Relaxed surfaces of FeNbBa4O8 (Cmmm)

Miller indices refer to the conventional cell with roughly a = 13.2 Å, b = 5.8 Å, c = 5.8 Å. A slab's termination, or an adsorbate's site, needn't be the most stable one. Unless it was free, the lattice is the bulk crystal's, which may come from another functional.

A (100) slab (16 Ba, 4 Fe, 4 Nb and 32 O atoms), relaxed in r2SCAN+U:
56
Lattice="5.757 0 0 0 11.5204 0 0 0 26.5423" pbc="T T F"
O 0 2.881 7.94
O 2.879 5.759 7.933
O 0 8.641 7.94
O 2.879 11.519 7.933
Ba 0 0 8.01
Ba 2.879 2.881 8.002
Ba 0 5.76 8.01
Ba 2.879 8.641 8.002
Nb 2.879 0 9.916
O 1.473 1.409 9.921
O 4.284 1.409 9.921
Fe 0 2.88 9.919
O 1.473 4.351 9.921
O 4.284 4.351 9.921
Nb 2.879 5.76 9.916
O 1.473 7.17 9.921
O 4.284 7.17 9.921
Fe 0 8.64 9.919
O 1.473 10.111 9.921
O 4.284 10.111 9.921
Ba 0 0 11.905
Ba 2.879 2.88 11.865
Ba 0 5.76 11.905
Ba 2.879 8.64 11.865
O 2.879 0 11.955
O 0 2.88 11.972
O 2.879 5.76 11.955
O 0 8.64 11.972
O 0 0 14.571
Ba 0 2.88 14.638
O 2.879 2.88 14.588
O 0 5.76 14.571
Ba 0 8.64 14.638
O 2.879 8.64 14.588
Ba 2.879 0 14.678
Ba 2.879 5.76 14.678
Fe 0 0 16.623
O 1.473 1.471 16.622
O 4.284 1.471 16.622
Nb 2.879 2.88 16.626
O 1.473 4.289 16.621
O 4.284 4.289 16.621
Fe 0 5.76 16.623
O 1.473 7.231 16.622
O 4.284 7.231 16.622
Nb 2.879 8.64 16.626
O 1.473 10.049 16.621
O 4.284 10.049 16.621
Ba 2.879 0 18.541
Ba 0 2.88 18.532
Ba 2.879 5.76 18.541
Ba 0 8.64 18.532
O 0 -0.001 18.602
O 2.879 2.881 18.609
O 0 5.759 18.602
O 2.879 8.641 18.609
